Relaxed structures: Pnma Ir2Si(010) on P-4m2 InGaSb2(100) [zincblende (110)]

2 cells of Ir2Si(010) on 3 of InGaSb2(100), with [001] along [011]; the film is strained by +4.2% and +1.5% in the plane and −2.5% along its normal. The learned potential PET-MAD placed the film on the substrate, for up to three pairs of terminations. DFT then relaxed up to 6 Å on each side of the interface, with the rest of the substrate held and the rest of the film rigid, and the same atoms of each slab alone.

The interface (15 Ga, 15 In, 48 Ir, 30 Sb and 24 Si atoms), relaxed in r2SCAN+rVV10:
132
Lattice="4.4447 6.3882 0 -8.8893 6.3882 0 0 0 46.08" pbc="T T F"
Sb -2.229 4.46 7.069
Sb 2.215 4.46 7.069
Sb -2.229 10.848 7.069
In -4.452 5.939 7.819
In -0.007 5.939 7.819
In -4.452 12.327 7.819
Sb 0.003 1.752 9.511
Ga -2.217 3.246 9.451
Ga 2.228 3.246 9.451
Sb -4.441 8.14 9.511
Sb 0.003 8.14 9.511
Ga -2.217 9.634 9.451
In 0 0 11.728
Sb -2.222 4.681 11.728
Sb 2.222 4.681 11.728
In -4.445 6.388 11.728
In 0 6.388 11.728
Sb -2.222 11.069 11.728
Sb 0 1.708 13.951
Ga -2.222 3.194 13.951
Ga 2.222 3.194 13.951
Sb -4.445 8.096 13.951
Sb 0 8.096 13.951
Ga -2.222 9.582 13.951
In 0 0 16.173
Sb -2.222 4.681 16.173
Sb 2.222 4.681 16.173
In -4.445 6.388 16.173
In 0 6.388 16.173
Sb -2.222 11.069 16.173
Sb 0 1.708 18.395
Ga -2.222 3.194 18.395
Ga 2.222 3.194 18.395
Sb -4.445 8.096 18.395
Sb 0 8.096 18.395
Ga -2.222 9.582 18.395
In 0 0 20.618
Sb -2.222 4.681 20.618
Sb 2.222 4.681 20.618
In -4.445 6.388 20.618
In 0 6.388 20.618
Sb -2.222 11.069 20.618
Sb 0.006 1.744 22.814
Ga -2.198 3.218 22.826
Sb 0.002 8.17 22.776
Ga -2.287 9.525 22.789
Ga 2.229 3.209 22.862
Sb -4.483 8.021 22.897
In -4.426 12.708 24.904
In 0.073 6.564 25.026
Sb -2.266 10.941 25.031
Sb -2.034 4.694 25.06
Sb 2.176 4.707 25.092
In -4.389 6.195 25.081
Sb -5.25 7.688 27.293
Ga -1.486 3.641 27.405
Sb 0.063 8.188 27.4
Ga -2.91 10.282 27.542
Sb 0.097 0.79 27.617
Ga 2.133 4.128 27.705
Ir 0.142 2.984 29.131
Ir -4.895 9.717 29.088
Ir -2.762 2.693 29.24
Ir -1.085 9.766 29.191
Si -2.653 5.101 29.321
Si 0.69 5.32 29.345
Ir -7.521 5.584 29.339
Ir 2.931 6.072 29.316
Ir -1.042 6.877 29.342
Si -3.098 8.221 29.345
Ir -4.732 6.129 29.391
Si -6.815 8.023 29.47
Ir -0.929 4.741 31.146
Si -1.491 2.192 31.193
Ir 1.79 3.899 31.163
Si -0.618 8.417 31.235
Ir -3.068 9.879 31.223
Si -4.847 11.509 31.17
Ir 0.57 1.067 31.269
Ir -3.791 4.228 31.312
Si -5.941 5.365 31.284
Ir 1.163 6.843 31.252
Ir -5.412 8.012 31.333
Ir -2.843 7.005 31.361
Si 1.038 5.208 33.121
Ir -2.952 2.395 33.193
Ir -0.163 3.022 33.171
Si -2.477 4.978 33.196
Ir -7.446 5.592 33.178
Ir -4.649 6.174 33.236
Ir 3.209 6.523 33.159
Ir -0.808 6.8 33.206
Si -6.944 8.193 33.18
Si -3.436 8.426 33.221
Ir -1.172 9.716 33.193
Ir -5.224 10.076 33.161
Ir 0.681 1.013 35.125
Si -1.513 2.235 35.105
Ir 1.66 3.845 35.137
Ir -3.764 4.207 35.125
Ir -0.987 4.826 35.136
Si -5.958 5.429 35.105
Ir 1.282 6.703 35.119
Ir -2.784 7.039 35.137
Ir -5.432 8.021 35.136
Si -0.575 8.38 35.107
Ir -3.162 9.897 35.119
Si -5.019 11.574 35.107
Ir -0.244 2.936 37.005
Ir -4.689 6.13 37.005
Ir 3.281 6.583 37.038
Ir -0.785 6.936 37.021
Ir -1.163 9.777 37.038
Ir -5.23 10.13 37.021
Ir -3.008 2.33 37.051
Si -2.513 4.985 37.076
Si 1.008 5.241 37.082
Ir -7.453 5.524 37.051
Si -6.958 8.179 37.076
Si -3.436 8.435 37.082
Ir 0.613 1.05 38.922
Ir 1.668 3.876 38.889
Ir -3.832 4.244 38.922
Ir -1.012 4.794 38.875
Ir 1.255 6.741 38.93
Ir -2.776 7.07 38.889
Ir -5.457 7.988 38.875
Ir -3.189 9.935 38.93
Si -1.493 2.363 39.016
Si -5.937 5.557 39.016
Si -0.655 8.352 39.011
Si -5.1 11.546 39.011

The strained slab of Pnma Ir2Si(010) alone (48 Ir and 24 Si atoms), relaxed in r2SCAN+rVV10:
72
Lattice="4.4447 6.3882 0 -8.8893 6.3882 0 0 0 23.04" pbc="T T F"
Si -2.547 4.812 6.651
Si 1.14 5.331 6.66
Si -6.992 8.006 6.651
Si -3.305 8.525 6.66
Ir -2.956 2.399 6.787
Ir -0.152 2.914 6.763
Ir -7.4 5.593 6.787
Ir -4.597 6.108 6.763
Ir 3.265 6.54 6.777
Ir -0.73 6.891 6.757
Ir -1.179 9.734 6.777
Ir -5.175 10.085 6.757
Si -1.469 2.185 8.61
Ir 1.643 3.868 8.572
Ir -1.003 4.856 8.557
Si -5.914 5.379 8.61
Ir -2.802 7.062 8.572
Ir -5.448 8.05 8.557
Si -0.499 8.387 8.604
Si -4.944 11.581 8.604
Ir 0.691 1.06 8.693
Ir -3.754 4.255 8.693
Ir 1.267 6.693 8.687
Ir -3.178 9.887 8.687
Ir -2.958 2.412 10.546
Ir -0.181 3.03 10.542
Ir -7.402 5.606 10.546
Ir -4.626 6.224 10.542
Ir 3.248 6.532 10.547
Ir -0.833 6.871 10.542
Ir -1.197 9.726 10.547
Ir -5.277 10.065 10.542
Si -2.464 5.021 10.556
Si 1.001 5.209 10.555
Si -6.908 8.215 10.556
Si -3.443 8.403 10.555
Ir 0.679 1.034 12.49
Si -1.516 2.256 12.471
Ir 1.658 3.865 12.502
Ir -3.766 4.228 12.49
Ir -0.99 4.847 12.501
Si -5.96 5.45 12.471
Ir 1.28 6.724 12.484
Ir -2.787 7.059 12.502
Ir -5.434 8.041 12.501
Si -0.577 8.401 12.473
Ir -3.165 9.918 12.484
Si -5.022 11.595 12.473
Ir -3.011 2.35 14.417
Ir -0.247 2.957 14.37
Si -2.516 5.006 14.442
Si 1.006 5.262 14.447
Ir -7.455 5.545 14.417
Ir -4.691 6.151 14.37
Ir 3.279 6.604 14.404
Ir -0.787 6.957 14.387
Si -6.96 8.2 14.442
Si -3.439 8.456 14.447
Ir -1.166 9.798 14.404
Ir -5.232 10.151 14.387
Ir -1.015 4.815 16.241
Ir -5.459 8.009 16.241
Ir 0.61 1.071 16.288
Ir 1.666 3.897 16.255
Ir -3.834 4.265 16.288
Ir 1.253 6.762 16.295
Ir -2.779 7.091 16.255
Ir -3.192 9.956 16.295
Si -1.495 2.384 16.381
Si -5.94 5.578 16.381
Si -0.658 8.373 16.377
Si -5.103 11.567 16.377

The interface (15 Ga, 15 In, 48 Ir, 30 Sb and 24 Si atoms), relaxed in r2SCAN+rVV10:
132
Lattice="4.4447 6.3882 0 -8.8893 6.3882 0 0 0 46.08" pbc="T T F"
Sb -0.003 1.559 6.934
Sb -4.447 7.947 6.934
Sb -0.003 7.947 6.934
Ga -2.225 2.757 7.794
Ga -6.67 9.146 7.794
Ga -2.225 9.146 7.794
In 0.003 0.08 9.367
In -4.442 6.468 9.367
In 0.003 6.468 9.367
Sb -2.223 4.736 9.527
Sb 2.222 4.736 9.527
Sb -2.223 11.124 9.527
Sb 0 1.708 11.694
Ga -2.222 3.194 11.694
Ga 2.222 3.194 11.694
Sb -4.445 8.096 11.694
Sb 0 8.096 11.694
Ga -2.222 9.582 11.694
In 0 0 13.917
Sb -2.222 4.681 13.917
Sb 2.222 4.681 13.917
In -4.445 6.388 13.917
In 0 6.388 13.917
Sb -2.222 11.069 13.917
Sb 0 1.708 16.139
Ga -2.222 3.194 16.139
Ga 2.222 3.194 16.139
Sb -4.445 8.096 16.139
Sb 0 8.096 16.139
Ga -2.222 9.582 16.139
In 0 0 18.361
Sb -2.222 4.681 18.361
Sb 2.222 4.681 18.361
In -4.445 6.388 18.361
In 0 6.388 18.361
Sb -2.222 11.069 18.361
Sb 0 1.708 20.584
Ga -2.222 3.194 20.584
Ga 2.222 3.194 20.584
Sb -4.445 8.096 20.584
Sb 0 8.096 20.584
Ga -2.222 9.582 20.584
Sb -2.234 4.674 22.807
Sb 2.212 4.704 22.785
In -4.452 6.391 22.81
In -0.017 6.373 22.784
In 4.437 6.387 22.785
Sb -2.237 11.098 22.778
Ga -2.27 9.588 24.948
Sb 0.042 1.678 25.025
Ga -2.184 3.178 25.015
Ga 2.193 3.275 25.017
Sb -4.503 8.108 25.022
Sb -0.015 8.14 24.962
Sb -1.692 4.359 27.397
In -0.835 7.159 27.397
In -8.336 6.956 27.522
Sb 2.108 4.215 27.605
In -4.577 7.147 27.642
Sb -2.322 10.303 27.627
Ir 0.199 5.231 29.169
Ir -6.458 6.15 29.24
Ir -2.55 6.109 29.28
Ir 1.556 2.437 29.394
Ir 2.925 5.915 29.41
Ir -0.927 8.954 29.372
Si -0.684 1.762 29.537
Si 0.928 7.467 29.481
Ir -3.736 8.864 29.458
Ir -2.473 3.243 29.559
Si -4.557 4.783 29.572
Si -3.932 11.193 29.653
Si 1.55 4.994 31.335
Ir -4.467 6.484 31.302
Ir -8.459 6.717 31.27
Ir -0.622 6.95 31.339
Si -6.259 7.98 31.327
Ir -0.162 3.234 31.422
Si -1.926 4.841 31.385
Si -2.665 8.157 31.378
Ir -5.283 10.206 31.368
Ir -2.297 10.75 31.413
Ir 2.153 7.591 31.497
Ir -4.104 3.491 31.624
Si -0.3 1.623 33.32
Ir 1.873 2.95 33.327
Si -4.781 4.915 33.349
Ir 0.15 5.2 33.335
Ir -2.524 6.184 33.308
Ir -6.583 6.49 33.285
Ir -4.338 8.418 33.325
Si -3.82 10.937 33.289
Ir -2.103 3.273 33.403
Ir 2.988 5.785 33.353
Si 0.601 7.813 33.358
Ir -1.549 8.948 33.358
Ir -0.048 3.129 35.27
Ir -4.115 3.464 35.287
Si -1.905 4.806 35.258
Si 1.601 5.048 35.256
Ir -4.493 6.323 35.27
Ir -8.56 6.658 35.287
Ir -0.649 7.021 35.275
Ir 2.127 7.64 35.286
Si -6.35 8 35.258
Si -2.844 8.243 35.256
Ir -5.094 10.215 35.275
Ir -2.317 10.834 35.286
Si -0.322 1.666 37.233
Ir 1.951 3.009 37.189
Ir -2.115 3.361 37.172
Si -4.767 4.86 37.233
Ir 0.106 5.144 37.202
Ir 2.87 5.75 37.155
Ir -2.494 6.203 37.189
Ir -6.56 6.555 37.172
Si 0.601 7.799 37.227
Ir -4.338 8.338 37.202
Ir -1.575 8.944 37.155
Si -3.843 10.993 37.227
Ir -4.107 3.496 39.04
Ir -8.552 6.69 39.04
Ir 2.102 7.608 39.026
Ir -2.343 10.802 39.026
Ir -0.075 3.167 39.081
Ir -4.52 6.361 39.081
Ir -0.718 7.058 39.073
Ir -5.162 10.252 39.073
Si -1.986 4.778 39.162
Si 1.621 5.177 39.167
Si -6.43 7.972 39.162
Si -2.823 8.371 39.167
